Relaxed point defects in KAl5Sb4Te2 (I-4m2)

Each is one defect in a periodic cell, named by the atoms that it adds and removes. Nearby atoms may have rearranged, and its site needn't be the most stable one. Unless it was free, the lattice is the bulk crystal's, which may come from another functional.

One interstitial Sb atom (Al25K5Sb21Te10, charge +3), relaxed in r2SCAN+rVV10:
61
Lattice="8.6187 -4.3094 0 4.3094 8.6187 0 2.1547 -2.1547 19.7227" pbc="T T T"
Sb 4.364 -2.185 1.49
Sb 8.625 -2.15 1.548
Sb 4.315 2.16 1.452
Sb 4.278 6.513 1.492
Sb 8.62 2.168 1.553
Al 6.48 6.469 2.917
Al 6.425 2.096 3.006
Al 2.2 2.253 3.002
Al 6.47 -2.051 3.069
Al 10.785 2.07 3.059
Sb 2.373 0.024 4.405
Sb 6.273 4.31 4.433
Sb 10.793 4.334 4.609
Sb 6.473 0.028 4.688
Sb 10.81 0.013 4.69
Al 8.929 -4.324 5.933
Al 8.342 4.233 5.95
Al 8.642 0.068 6.144
Al 4.313 0.087 6.186
Al 4.335 4.304 6.227
Te 4.051 -2.243 7.633
Sb 10.792 4.566 7.585
Te 8.879 -2.202 7.653
Te 8.458 2.255 7.728
Te 4.571 6.599 7.687
Te 4.289 2.174 7.836
K 6.425 -0.009 10.059
K 10.815 0.015 10.077
K 2.102 0.024 10.203
K 6.512 4.254 10.19
K 10.772 4.25 10.852
Te 4.295 -2.088 12.001
Te 8.632 -2.087 12.003
Te 8.598 2.042 12.028
Te 12.955 2.045 12.028
Te 4.305 2.139 11.995
Al 10.786 -2.159 13.575
Al 6.463 -2.098 13.588
Al 6.44 2.125 13.582
Al 10.776 2.071 13.608
Al 6.475 6.446 13.6
Sb 10.781 4.306 15.034
Sb 10.773 -4.312 15.091
Sb 6.454 0.01 15.144
Sb 10.777 -0.044 15.146
Sb 6.482 4.279 15.088
Al 8.609 -4.3 16.6
Al 12.957 -0.022 16.634
Al 8.643 4.3 16.597
Al 4.29 -0.008 16.651
Al 8.616 0 16.662
Sb 12.938 2.159 18.124
Sb 4.301 -2.181 18.158
Sb 8.626 -2.164 18.177
Sb 4.308 2.147 18.189
Sb 8.653 2.176 18.169
Al 10.756 -6.428 19.667
Al 6.454 -2.168 19.668
Al 10.775 -2.149 19.718
Al 10.817 2.132 19.674
Al 6.487 2.176 19.67

One interstitial Sb atom (Al25K5Sb21Te10, charge -1), loosely relaxed in r2SCAN+rVV10:
61
Lattice="8.6187 -4.3094 0 4.3094 8.6187 0 2.1547 -2.1547 19.7227" pbc="T T T"
Al 4.215 0.013 0.018
Al 8.519 0.009 0.015
Al 4.231 4.292 0.004
Al 8.529 4.315 0.021
Al 12.833 4.312 0.006
Sb 8.492 -2.151 1.536
Sb 4.2 -2.141 1.547
Sb 4.259 6.451 1.517
Sb 4.231 2.159 1.564
Sb 8.514 2.16 1.552
Al 10.718 2.138 3.038
Al 6.343 -2.093 3.117
Al 2.036 2.125 3.07
Al 6.371 6.453 3.137
Al 6.378 2.178 3.153
Sb 10.616 4.298 4.529
Sb 2.024 -0.001 4.642
Sb 10.638 -0.019 4.568
Sb 6.239 0.039 4.7
Sb 6.323 4.326 4.725
Al 8.419 -4.289 6.13
Al 8.492 0.016 6.134
Al 4.093 4.277 6.227
Al 8.53 4.354 6.235
Al 4.044 -0.174 6.396
Te 5.397 -2.263 7.531
Te 8.956 -2.119 7.661
Sb 12.35 2.199 7.724
Te 4.327 2.099 7.817
Te 8.544 2.154 7.759
Te 6.566 6.576 7.916
K 6.464 0.04 9.854
K 10.718 -0.031 9.895
K 6.388 4.088 10.044
K 10.713 4.277 10.047
K 2.07 0.273 10.176
Te 4.234 -2.146 11.927
Te 8.514 -2.098 12.004
Te 8.56 2.13 12.007
Te 12.869 2.147 11.962
Te 4.249 2.17 12.045
Al 6.345 -2.136 13.542
Al 10.733 2.153 13.545
Al 6.404 6.466 13.518
Al 10.681 -2.137 13.569
Al 6.413 2.156 13.584
Sb 10.689 -4.312 15.072
Sb 6.381 0 15.103
Sb 10.7 0.011 15.098
Sb 6.402 4.329 15.087
Sb 10.693 4.317 15.07
Al 8.534 -4.31 16.629
Al 4.216 0.015 16.637
Al 8.542 -0.002 16.643
Al 12.86 0.001 16.637
Al 8.55 4.321 16.643
Sb 8.526 -2.159 18.175
Sb 4.222 -2.135 18.178
Sb 4.219 2.162 18.185
Sb 8.539 2.157 18.171
Sb 12.834 2.154 18.174

One interstitial Sb atom (Al25K5Sb21Te10, charge -3), loosely relaxed in r2SCAN+rVV10:
61
Lattice="8.6187 -4.3094 0 4.3094 8.6187 0 2.1547 -2.1547 19.7227" pbc="T T T"
Al 4.355 -0.024 0.055
Sb 8.62 -2.202 1.437
Sb 4.385 6.489 1.412
Sb 8.564 2.161 1.518
Sb 4.374 -2.202 1.589
Sb 4.326 2.147 1.573
Al 10.81 2.172 2.896
Al 2.101 2.12 3.04
Al 6.579 -2.185 3.11
Al 6.461 6.386 3.066
Al 6.463 2.214 3.168
Sb 10.673 0.053 4.439
Sb 2.135 -0.056 4.585
Sb 6.535 -0.005 4.641
Sb 10.726 4.229 4.562
Sb 6.146 4.344 4.718
Al 8.452 4.56 5.998
Al 4.333 -0.051 6.085
Al 12.901 3.904 6.105
Al 8.674 0.454 6.199
Al 3.729 4.04 6.476
Te 8.195 -2.633 7.562
Te 4.251 -2.067 7.705
Te 4.599 1.891 7.728
Te 8.566 2.632 7.664
Te 12.854 1.934 7.846
Sb 10.056 -0.617 8.116
K 6.828 0.134 9.688
K 2.077 0.211 9.695
K 6.532 4.513 9.922
K 10.706 4.303 9.975
K 11.053 -0.04 11.158
Te 8.224 -2.017 11.836
Te 4.898 2.158 11.778
Te 4.156 -2.009 11.988
Te 8.847 2.318 12.056
Te 13.03 2.497 12.109
Al 10.821 -2.796 12.936
Al 6.316 -2.079 13.482
Al 6.701 2.197 13.535
Al 10.901 2.185 13.693
Al 6.484 6.534 13.668
Sb 10.842 -0.276 14.809
Sb 6.514 0.038 15.087
Sb 6.502 4.312 15.116
Sb 10.787 4.407 15.121
Sb 10.83 -4.275 15.241
Al 8.767 -0.059 16.48
Al 12.866 -0.069 16.504
Al 8.633 -4.278 16.66
Al 4.394 0.028 16.676
Al 8.644 4.319 16.652
Sb 8.665 2.095 18.099
Sb 12.878 2.102 18.078
Sb 4.397 -2.148 18.19
Sb 8.629 -2.121 18.178
Sb 4.336 2.183 18.198
Al 6.457 6.455 19.565
Al 10.776 -2.149 19.703
Al 6.52 2.117 19.679
Al 10.783 2.145 19.692

One interstitial Sb atom (Al25K5Sb21Te10, charge +2, atomic moments summing to 0.5 μB), relaxed in r2SCAN+rVV10:
61
Lattice="8.6187 -4.3094 0 4.3094 8.6187 0 2.1547 -2.1547 19.7227" pbc="T T T"
Sb 4.327 -2.16 1.492
Sb 8.646 -2.139 1.524
Sb 8.603 2.149 1.524
Sb 4.318 2.159 1.479
Sb 4.317 6.481 1.475
Al 6.474 -2.096 3.018
Al 6.438 2.121 3.036
Al 10.79 2.109 2.997
Al 2.194 2.221 3.034
Al 6.474 6.467 2.985
Sb 2.285 0.02 4.495
Sb 6.352 4.311 4.515
Sb 10.789 4.313 4.501
Sb 6.468 0.002 4.649
Sb 10.809 0.036 4.646
Al 8.748 -4.307 5.951
Al 8.52 4.271 5.951
Al 8.639 0.075 6.12
Al 4.319 0.089 6.168
Al 4.323 4.318 6.204
Te 4.086 -2.211 7.65
Te 8.841 -2.172 7.661
Te 8.506 2.249 7.722
Te 13.125 2.279 7.704
Te 4.297 2.184 7.814
Sb 10.788 4.574 7.893
K 6.425 -0.051 9.956
K 10.823 0.056 9.977
K 2.076 0.026 10.123
K 6.542 4.252 10.108
K 10.772 4.247 11.089
Te 4.284 -2.062 12.002
Te 8.647 -2.068 12.005
Te 8.579 2.012 12.034
Te 12.967 2.008 12.032
Te 4.307 2.134 11.966
Al 10.801 -2.165 13.556
Al 6.465 -2.072 13.589
Al 10.774 2.034 13.612
Al 6.425 2.13 13.57
Al 6.477 6.447 13.602
Sb 10.781 4.298 15.009
Sb 10.764 -4.31 15.085
Sb 6.451 0.025 15.145
Sb 6.484 4.281 15.086
Sb 10.793 -0.068 15.15
Al 8.598 -4.308 16.595
Al 4.281 0.001 16.645
Al 12.969 -0.012 16.647
Al 8.65 4.294 16.591
Al 8.622 -0.013 16.655
Sb 4.305 -2.175 18.138
Sb 12.938 2.164 18.143
Sb 8.606 -2.176 18.165
Sb 4.319 2.151 18.183
Sb 8.661 2.161 18.151
Al 10.776 -6.439 19.677
Al 6.443 -2.156 19.677
Al 10.769 -2.152 19.691
Al 10.802 2.142 19.691
Al 6.502 2.158 19.67

One interstitial Sb atom (Al25K5Sb21Te10, charge -4, atomic moments summing to 0.3 μB), relaxed in r2SCAN+rVV10:
61
Lattice="8.6187 -4.3094 0 4.3094 8.6187 0 2.1547 -2.1547 19.7227" pbc="T T T"
Al 4.355 0.046 0.008
Al 8.635 0.06 -0.001
Sb 8.648 -2.124 1.5
Sb 4.319 2.203 1.549
Sb 8.563 2.239 1.503
Sb 4.389 6.561 1.455
Sb 4.36 -2.1 1.591
Al 10.795 2.235 2.909
Al 6.558 -2.12 3.127
Al 2.146 2.185 3.095
Al 6.468 6.464 3.134
Al 6.441 2.273 3.167
Sb 10.705 0.134 4.465
Sb 10.637 4.289 4.551
Sb 2.14 0.031 4.653
Sb 6.556 0.053 4.656
Sb 6.059 4.384 4.738
Al 12.819 3.686 6.04
Al 8.376 4.564 5.982
Al 4.363 -0.02 6.103
Al 8.703 0.468 6.219
Al 3.684 3.97 6.551
Te 8.059 -2.68 7.364
Te 4.206 -2.076 7.701
Te 8.589 2.645 7.671
Te 4.682 1.872 7.814
Te 12.72 1.814 8.001
Sb 9.981 -0.763 8.132
K 1.931 0.085 9.111
K 6.845 0.004 9.766
K 10.736 4.252 9.956
K 6.503 4.419 9.976
K 11.009 -0.174 11.24
Te 8.378 -2.191 11.875
Te 4.798 2.011 11.854
Te 4.247 -2.057 12.039
Te 8.82 2.286 12.072
Te 13.031 2.414 12.158
Al 10.881 -3.709 12.304
Al 6.433 -2.106 13.515
Al 6.667 2.185 13.57
Al 6.529 6.506 13.72
Al 10.873 2.178 13.756
Sb 10.852 -0.206 14.914
Sb 10.863 -4.125 15.052
Sb 6.58 0.036 15.114
Sb 10.795 4.413 15.15
Sb 6.505 4.304 15.166
Al 8.703 -4.205 16.585
Al 4.385 0.124 16.596
Al 8.81 0.052 16.561
Al 12.869 0.051 16.576
Al 8.658 4.392 16.686
Sb 12.949 2.231 18.107
Sb 8.657 -2.08 18.168
Sb 4.374 -2.033 18.16
Sb 4.347 2.245 18.201
Sb 8.681 2.198 18.155
Al 2.183 -2.083 19.63
Al 6.52 2.195 19.706
Al 10.824 2.253 19.702

One interstitial Al atom (Al26K5Sb20Te10, charge +3), relaxed in r2SCAN+rVV10:
61
Lattice="8.6187 -4.3094 0 4.3094 8.6187 0 2.1547 -2.1547 19.7227" pbc="T T T"
Sb 4.256 -2.161 1.476
Sb 8.6 -2.155 1.478
Sb 8.596 2.137 1.508
Sb 4.326 2.167 1.47
Sb 4.296 6.483 1.509
Al 6.423 -2.054 2.934
Al 2.163 2.067 2.933
Al 6.455 2.105 3.028
Al 10.757 2.16 3.011
Al 6.437 6.519 3.033
Sb 6.458 4.311 4.503
Sb 10.777 -0.057 4.642
Sb 2.211 0.045 4.63
Sb 6.394 -0.033 4.632
Sb 10.758 4.378 4.64
Al 8.7 -4.127 6.135
Al 8.527 -0.168 6.137
Al 4.421 4.127 6.134
Al 8.499 4.499 6.13
Al 10.774 2.161 6.216
Al 4.304 0.004 6.267
Te 8.601 2.17 7.642
Te 12.945 2.153 7.643
Te 4.174 -2.141 7.838
Te 4.438 2.149 7.841
Te 8.605 -2.148 7.851
K 2.157 0.046 10.118
K 6.421 -0.049 10.119
K 10.782 -0.05 10.114
K 10.728 4.359 10.11
K 6.443 4.305 10.181
Te 8.598 2.137 11.918
Te 12.908 2.169 11.92
Te 4.282 -2.152 11.968
Te 8.597 -2.16 11.966
Te 4.287 2.143 11.973
Al 6.441 -2.155 13.534
Al 10.749 -2.155 13.542
Al 6.452 2.146 13.521
Al 10.753 2.153 13.499
Al 6.433 6.47 13.525
Sb 10.749 0.011 15.043
Sb 6.446 4.307 15.037
Sb 10.75 4.3 15.037
Sb 10.747 -4.311 15.057
Sb 6.444 -0.001 15.05
Al 8.589 -4.31 16.58
Al 4.289 -0.004 16.581
Al 8.597 0.002 16.582
Al 12.909 0 16.568
Al 8.6 4.308 16.574
Sb 4.285 -2.161 18.127
Sb 8.608 -2.153 18.127
Sb 4.304 2.156 18.119
Sb 8.603 2.157 18.129
Sb 12.895 2.151 18.12
Al 6.446 -2.153 19.638
Al 10.773 -2.15 19.637
Al 15.047 2.149 19.637
Al 10.753 2.137 19.657
Al 6.45 2.178 19.651

Te in place of one K atom (Al25K4Sb20Te11, charge +1), relaxed in r2SCAN+rVV10:
60
Lattice="8.6187 -4.3094 0 4.3094 8.6187 0 2.1547 -2.1547 19.7227" pbc="T T T"
Sb 4.294 -2.102 1.548
Sb 8.599 -2.092 1.535
Sb 4.295 2.211 1.546
Sb 8.605 2.214 1.53
Sb 4.305 6.516 1.534
Al 6.452 -2.067 3.086
Al 6.457 2.242 3.08
Al 10.764 2.238 3.058
Al 2.129 2.254 3.075
Al 6.45 6.528 3.091
Sb 2.132 0.094 4.628
Sb 6.445 0.092 4.649
Sb 10.775 0.106 4.629
Sb 10.768 4.389 4.638
Sb 6.439 4.387 4.669
Al 8.613 0.227 6.14
Al 8.601 -4.358 6.165
Al 4.283 0.229 6.153
Al 8.627 4.263 6.164
Al 4.279 4.379 6.21
Te 4.142 -2.029 7.668
Te 8.778 -2.027 7.66
Te 8.584 2.24 7.828
Te 13.015 2.205 7.809
Te 4.198 2.268 7.801
Te 6.459 -1.538 9.241
K 10.716 -0.047 10.044
K 2.222 -0.072 10.079
K 10.774 3.865 10.148
K 6.424 4.047 10.052
Te 4.304 -2.285 11.914
Te 8.612 -2.259 11.923
Te 4.292 2.029 11.969
Te 8.606 1.979 12.008
Te 12.938 2.025 12.001
Al 6.457 -2.158 13.482
Al 10.786 -2.134 13.525
Al 6.441 2.109 13.53
Al 6.47 6.453 13.54
Al 10.752 2.138 13.56
Sb 10.759 -4.299 15.055
Sb 6.449 -0.029 15.064
Sb 10.764 -0.004 15.094
Sb 6.475 4.289 15.054
Sb 10.772 4.324 15.05
Al 8.608 -4.289 16.606
Al 4.296 0.014 16.607
Al 8.6 0.01 16.618
Al 12.937 0.021 16.608
Al 8.622 4.328 16.606
Sb 4.296 -2.133 18.163
Sb 8.606 -2.137 18.169
Sb 4.309 2.178 18.155
Sb 8.612 2.179 18.157
Sb 12.923 2.182 18.159
Al 10.764 -6.413 19.708
Al 6.449 -2.106 19.711
Al 10.768 -2.099 19.697
Al 6.459 2.2 19.703
Al 10.765 2.207 19.701

Te in place of one K atom (Al25K4Sb20Te11, charge -1), loosely relaxed in r2SCAN+rVV10:
60
Lattice="8.6187 -4.3094 0 4.3094 8.6187 0 2.1547 -2.1547 19.7227" pbc="T T T"
Al 0.042 0.006 0.045
Al 8.655 -0.015 0.042
Al 4.366 4.34 0.029
Sb 4.352 -2.142 1.514
Sb 4.335 2.16 1.536
Sb 8.643 2.186 1.519
Sb 8.658 -2.16 1.619
Sb 4.413 6.48 1.612
Al 6.453 -2.132 3.124
Al 6.493 2.151 3.076
Al 10.803 2.179 3.054
Al 2.227 2.143 3.154
Al 6.605 6.504 3.178
Sb 10.802 0.05 4.603
Sb 6.532 4.292 4.641
Sb 10.864 4.307 4.629
Sb 6.522 0.031 4.658
Sb 2.378 0.031 4.772
Al 4.324 4.581 6.129
Al 8.737 -4.281 6.153
Al 8.682 -0.098 6.204
Al 8.735 3.962 6.165
Al 4.542 0.425 6.397
Te 7.945 5.986 7.627
Te 8.687 -2.235 7.73
Te 8.545 1.952 7.815
Te 12.746 2.312 7.764
Te 4.23 2.63 7.769
Te 5.303 -0.697 8.622
K 10.634 4.491 9.799
K 2.137 0.027 9.938
K 10.632 0.013 9.936
K 6.398 4.08 10.096
Te 4.258 -2.194 12.024
Te 8.619 -2.146 11.971
Te 4.276 2.077 11.991
Te 8.638 2.124 11.995
Te 12.917 2.154 11.959
Al 6.456 -2.152 13.507
Al 10.759 -2.164 13.541
Al 6.454 2.107 13.514
Al 10.777 2.164 13.54
Al 6.436 6.436 13.558
Sb 10.782 -4.318 15.092
Sb 6.475 -0.021 15.09
Sb 10.794 0.001 15.085
Sb 6.454 4.266 15.073
Sb 10.797 4.321 15.081
Al 8.639 -4.314 16.638
Al 4.323 0.005 16.638
Al 8.643 -0.006 16.625
Al 12.942 -0.017 16.644
Al 8.624 4.316 16.601
Sb 4.326 -2.157 18.176
Sb 8.668 -2.158 18.187
Sb 12.979 2.146 18.188
Sb 4.346 2.152 18.213
Sb 8.641 2.165 18.155
Al 6.497 -2.139 19.705
Al 10.8 2.169 19.692

Te in place of one K atom (Al25K4Sb20Te11, charge -3), loosely relaxed in r2SCAN+rVV10:
60
Lattice="8.6187 -4.3094 0 4.3094 8.6187 0 2.1547 -2.1547 19.7227" pbc="T T T"
Al 4.297 -0.008 0.005
Al 8.627 -0.019 0.023
Al 4.337 4.294 0.038
Al 8.615 4.298 0.004
Al 12.907 4.314 0.035
Sb 4.348 -2.162 1.537
Sb 8.591 2.145 1.54
Sb 8.665 -2.153 1.589
Sb 4.271 2.126 1.569
Sb 4.321 6.461 1.56
Al 6.495 -2.126 3.136
Al 6.432 2.096 3.126
Al 10.754 2.055 3.107
Al 6.507 6.546 3.117
Al 2.168 2.164 3.264
Sb 6.358 4.308 4.525
Sb 10.831 4.283 4.542
Sb 10.439 0.029 4.75
Sb 2.436 -0.023 4.766
Sb 6.453 -0.013 4.776
Al 8.749 -4.416 6.043
Al 8.584 4.264 5.951
Al 4.117 4.437 6.023
Al 4.754 0.004 6.85
Al 7.957 -0.032 6.987
Te 4.061 -2.43 7.641
Te 8.78 -2.439 7.728
Te 12.905 2.163 7.704
Te 8.816 2.367 7.679
Te 4.189 2.461 7.7
Te 6.349 -0.028 9.154
K 2.392 -0.053 9.735
K 10.567 0.044 9.726
K 10.74 4.68 9.723
K 6.476 3.958 9.766
Te 12.922 2.15 11.924
Te 4.258 -2.158 11.98
Te 8.656 -2.14 11.969
Te 4.258 2.119 11.975
Te 8.654 2.13 11.964
Al 10.766 -2.164 13.546
Al 6.465 -2.139 13.462
Al 6.457 2.103 13.459
Al 10.782 2.165 13.507
Al 6.438 6.434 13.515
Sb 6.446 4.26 15.037
Sb 10.778 4.328 15.048
Sb 10.766 -4.334 15.087
Sb 6.463 -0.018 15.067
Sb 10.784 0.006 15.081
Al 8.606 -4.312 16.624
Al 4.308 -0.018 16.629
Al 8.625 -0.006 16.619
Al 12.939 -0.024 16.626
Al 8.606 4.303 16.586
Sb 4.289 -2.18 18.172
Sb 8.623 -2.16 18.179
Sb 4.327 2.138 18.188
Sb 12.928 2.142 18.168
Sb 8.618 2.156 18.158

Te in place of one K atom (Al25K4Sb20Te11, charge -2, atomic moments summing to 0.6 μB), relaxed in r2SCAN+rVV10:
60
Lattice="8.6187 -4.3094 0 4.3094 8.6187 0 2.1547 -2.1547 19.7227" pbc="T T T"
Al 4.291 0.005 0.016
Al 8.625 -0.02 0.022
Al 4.321 4.312 0.041
Al 12.911 4.294 0.044
Sb 4.325 -2.167 1.529
Sb 8.594 2.155 1.533
Sb 8.652 -2.165 1.586
Sb 4.261 2.15 1.58
Sb 4.304 6.456 1.607
Al 6.472 -2.142 3.109
Al 6.44 2.124 3.102
Al 10.719 2.094 3.135
Al 6.511 6.508 3.129
Al 2.149 2.164 3.244
Sb 6.378 4.3 4.586
Sb 10.815 4.302 4.596
Sb 6.436 -0.008 4.702
Sb 2.381 -0.023 4.752
Sb 10.475 0.022 4.764
Al 8.592 4.276 6.049
Al 8.731 -4.423 6.091
Al 4.139 4.436 6.073
Al 4.571 0.047 6.605
Al 8.221 -0.067 6.677
Te 4.119 -2.359 7.716
Te 12.921 2.155 7.738
Te 8.79 2.318 7.742
Te 4.156 2.441 7.726
Te 8.771 -2.442 7.76
Te 6.395 -0.029 8.794
K 2.383 -0.037 9.819
K 10.578 0.015 9.827
K 6.445 4.063 9.819
K 10.772 4.53 9.814
Te 12.924 2.151 11.93
Te 4.283 -2.168 11.967
Te 8.647 -2.153 11.975
Te 4.277 2.122 11.972
Te 8.638 2.133 11.963
Al 10.772 -2.167 13.541
Al 6.466 -2.143 13.483
Al 6.459 2.11 13.482
Al 10.776 2.158 13.511
Al 6.453 6.441 13.511
Sb 6.454 4.273 15.042
Sb 10.769 -4.332 15.085
Sb 6.459 -0.017 15.077
Sb 10.78 0.001 15.08
Sb 10.78 4.32 15.055
Al 8.611 -4.309 16.628
Al 4.305 -0.018 16.636
Al 8.622 -0.006 16.624
Al 12.938 -0.018 16.621
Al 8.611 4.304 16.594
Sb 4.288 -2.18 18.183
Sb 8.616 -2.156 18.19
Sb 4.321 2.145 18.188
Sb 12.935 2.142 18.17
Sb 8.605 2.158 18.165
Al 10.769 2.146 19.706

Te in place of one K atom (Al25K4Sb20Te11, charge -4, atomic moments summing to 0.2 μB), loosely relaxed in r2SCAN+rVV10:
60
Lattice="8.6187 -4.3094 0 4.3094 8.6187 0 2.1547 -2.1547 19.7227" pbc="T T T"
Al 8.629 -0.019 0.002
Al 4.337 4.294 0.017
Al 12.906 4.311 0.014
Sb 4.343 -2.155 1.526
Sb 8.592 2.147 1.528
Sb 8.664 -2.155 1.577
Sb 4.271 2.126 1.559
Sb 4.322 6.461 1.552
Al 6.492 -2.119 3.12
Al 6.432 2.093 3.11
Al 10.753 2.057 3.092
Al 6.506 6.548 3.106
Al 2.169 2.164 3.248
Sb 6.36 4.306 4.515
Sb 10.828 4.287 4.53
Sb 10.446 0.028 4.738
Sb 2.431 -0.02 4.764
Sb 6.45 -0.012 4.775
Al 8.582 4.259 5.948
Al 8.744 -4.415 6.039
Al 4.12 4.441 6.016
Al 4.746 0.007 6.851
Al 7.945 -0.032 6.997
Te 4.07 -2.439 7.644
Te 8.768 -2.446 7.733
Te 12.915 2.163 7.698
Te 8.825 2.363 7.682
Te 4.192 2.473 7.701
Te 6.346 -0.018 9.154
K 2.389 -0.049 9.809
K 10.574 0.034 9.808
K 6.482 3.938 9.829
K 10.74 4.687 9.799
Te 12.926 2.15 11.933
Te 4.24 -2.17 11.999
Te 8.677 -2.149 11.991
Te 4.238 2.13 11.99
Te 8.677 2.134 11.989
Al 6.465 -2.141 13.44
Al 6.457 2.102 13.435
Al 10.796 2.166 13.505
Al 6.43 6.431 13.509
Al 10.768 -2.166 13.55
Sb 6.446 4.256 15.041
Sb 10.765 -4.338 15.098
Sb 6.464 -0.019 15.063
Sb 10.782 0.007 15.093
Sb 10.778 4.331 15.055
Al 8.601 -4.31 16.615
Al 4.318 -0.019 16.613
Al 8.615 -0.005 16.604
Al 12.944 -0.026 16.614
Al 8.605 4.302 16.572
Sb 8.619 2.156 18.15
Sb 4.286 -2.179 18.164
Sb 8.623 -2.158 18.174
Sb 4.329 2.137 18.182
Sb 12.925 2.141 18.162
Al 6.449 -2.158 19.704
Al 10.769 2.149 19.706

Sb in place of one K atom (Al25K4Sb21Te10, charge -2), relaxed in r2SCAN+rVV10:
60
Lattice="8.6187 -4.3094 0 4.3094 8.6187 0 2.1547 -2.1547 19.7227" pbc="T T T"
Al 4.295 0.013 0.033
Al 8.618 -0.018 0.036
Al 12.913 4.292 0.039
Al 4.299 4.331 0.051
Sb 4.298 -2.178 1.521
Sb 8.593 2.176 1.519
Sb 8.642 -2.177 1.585
Sb 4.26 2.17 1.587
Sb 4.287 6.471 1.628
Al 6.446 -2.168 3.091
Al 6.453 2.164 3.096
Al 6.5 6.519 3.148
Al 2.141 2.125 3.239
Al 10.692 2.128 3.152
Sb 6.485 -0.003 4.613
Sb 6.403 4.327 4.635
Sb 10.543 0.007 4.734
Sb 10.805 4.307 4.656
Sb 2.437 -0.028 4.774
Al 8.774 -4.481 6.091
Al 4.161 4.424 6.112
Al 8.587 4.39 6.157
Al 8.366 -0.152 6.51
Al 4.723 0.143 6.603
Te 8.778 -2.496 7.727
Te 4.253 -2.2 7.822
Te 12.904 2.133 7.762
Te 8.707 2.292 7.758
Te 4.144 2.464 7.781
Sb 6.655 0.14 8.592
K 2.347 -0.015 9.827
K 10.49 -0.001 9.809
K 6.44 4.162 9.851
K 10.805 4.467 9.852
Te 12.921 2.153 11.945
Te 8.641 -2.152 11.981
Te 4.286 -2.148 11.975
Te 4.277 2.133 11.974
Te 8.636 2.144 11.972
Al 10.773 -2.153 13.543
Al 6.465 -2.136 13.494
Al 6.454 2.117 13.486
Al 10.771 2.169 13.521
Al 6.454 6.454 13.52
Sb 6.453 4.281 15.045
Sb 10.771 -4.316 15.088
Sb 6.454 -0.009 15.082
Sb 10.768 0.012 15.087
Sb 10.778 4.328 15.065
Al 8.613 -4.299 16.631
Al 4.302 -0.009 16.645
Al 8.611 0 16.634
Al 12.932 -0.011 16.618
Al 8.607 4.31 16.6
Sb 4.295 -2.174 18.188
Sb 8.613 -2.152 18.198
Sb 12.938 2.149 18.163
Sb 4.307 2.157 18.192
Sb 8.584 2.165 18.169
Al 10.763 2.155 19.683

Sb in place of one K atom (Al25K4Sb21Te10, charge -4), loosely relaxed in r2SCAN+rVV10:
60
Lattice="8.6187 -4.3094 0 4.3094 8.6187 0 2.1547 -2.1547 19.7227" pbc="T T T"
Al 4.285 -0.001 0.006
Al 8.611 -0.002 0.006
Al 4.315 4.29 0.021
Al 8.604 4.299 0.001
Al 12.883 4.322 0.027
Sb 4.326 -2.162 1.529
Sb 8.569 2.148 1.545
Sb 4.274 6.455 1.538
Sb 8.632 -2.136 1.569
Sb 4.252 2.135 1.575
Al 6.473 -2.107 3.144
Al 10.73 2.044 3.121
Al 6.417 2.093 3.148
Al 6.459 6.56 3.084
Al 2.128 2.142 3.255
Sb 6.385 4.328 4.52
Sb 10.854 4.287 4.529
Sb 2.464 -0.041 4.726
Sb 6.45 -0.009 4.801
Sb 10.461 0.006 4.767
Al 8.793 -4.45 6.01
Al 8.62 4.327 5.95
Al 4.155 4.391 6.03
Al 7.984 -0.037 7.042
Al 5.086 0.017 7.144
Te 8.741 -2.491 7.711
Te 4.125 -2.382 7.674
Te 12.915 2.135 7.684
Te 4.197 2.435 7.746
Te 8.75 2.415 7.671
Sb 6.562 -0.045 9.377
K 2.382 -0.059 9.68
K 10.52 0.034 9.676
K 10.745 4.594 9.74
K 6.47 4.01 9.778
Te 4.239 -2.156 11.949
Te 8.641 -2.146 11.949
Te 4.247 2.104 11.938
Te 8.658 2.111 11.939
Te 12.906 2.144 11.913
Al 6.451 -2.131 13.43
Al 6.442 2.099 13.417
Al 10.76 -2.158 13.532
Al 10.766 2.18 13.506
Al 6.429 6.443 13.501
Sb 6.446 -0.012 15.048
Sb 6.434 4.254 15.01
Sb 10.771 4.346 15.042
Sb 10.749 -4.329 15.083
Sb 10.776 0.012 15.073
Al 8.591 -4.303 16.626
Al 4.289 -0.022 16.618
Al 8.611 0.003 16.6
Al 12.932 -0.024 16.605
Al 8.591 4.307 16.573
Sb 8.605 2.16 18.147
Sb 4.275 -2.182 18.169
Sb 8.604 -2.145 18.167
Sb 4.31 2.138 18.167
Sb 12.909 2.137 18.154

Sb in place of one K atom (Al25K4Sb21Te10, charge -1, atomic moments summing to 0.5 μB), relaxed in r2SCAN+rVV10:
60
Lattice="8.6187 -4.3094 0 4.3094 8.6187 0 2.1547 -2.1547 19.7227" pbc="T T T"
Al 4.294 0.003 0.02
Al 8.623 -0.008 0.027
Al 4.295 4.331 0.025
Al 4.314 8.6 0.017
Sb 4.285 -2.175 1.536
Sb 8.629 2.174 1.54
Sb 8.661 -2.178 1.564
Sb 4.265 2.171 1.562
Sb 4.304 6.469 1.607
Al 6.465 -2.183 3.044
Al 6.454 2.18 3.055
Al 2.157 2.146 3.202
Al 10.747 2.139 3.154
Al 6.481 6.493 3.156
Sb 6.47 -0.005 4.534
Sb 10.641 0.009 4.736
Sb 6.425 4.302 4.658
Sb 10.809 4.328 4.662
Sb 2.311 -0.01 4.756
Al 8.699 -4.375 6.182
Al 8.613 4.337 6.163
Al 4.236 4.391 6.186
Al 8.408 -0.038 6.338
Al 4.564 0.028 6.371
Te 8.74 -2.27 7.791
Te 4.218 -2.215 7.815
Te 8.727 2.224 7.79
Te 12.92 2.163 7.805
Te 4.205 2.285 7.8
Sb 6.509 0.081 8.499
K 2.271 -0.019 9.926
K 10.647 0.012 9.944
K 6.442 4.167 9.942
K 10.803 4.473 9.938
Te 4.283 -2.144 11.973
Te 8.639 -2.133 11.981
Te 4.278 2.123 11.975
Te 8.633 2.144 11.968
Te 12.922 2.156 11.965
Al 10.77 -2.154 13.546
Al 6.46 -2.134 13.498
Al 6.455 2.118 13.494
Al 10.761 2.168 13.532
Al 6.462 6.45 13.535
Sb 10.766 -4.316 15.088
Sb 6.455 -0.009 15.081
Sb 10.766 0.01 15.087
Sb 6.451 4.278 15.053
Sb 10.778 4.329 15.064
Al 8.613 -4.299 16.632
Al 4.301 -0.006 16.635
Al 8.609 -0.003 16.632
Al 12.927 -0.002 16.619
Al 8.611 4.302 16.598
Sb 4.304 -2.175 18.172
Sb 8.615 -2.152 18.2
Sb 4.303 2.159 18.181
Sb 8.595 2.158 18.172
Sb 12.938 2.155 18.171
Al 10.766 2.153 19.694
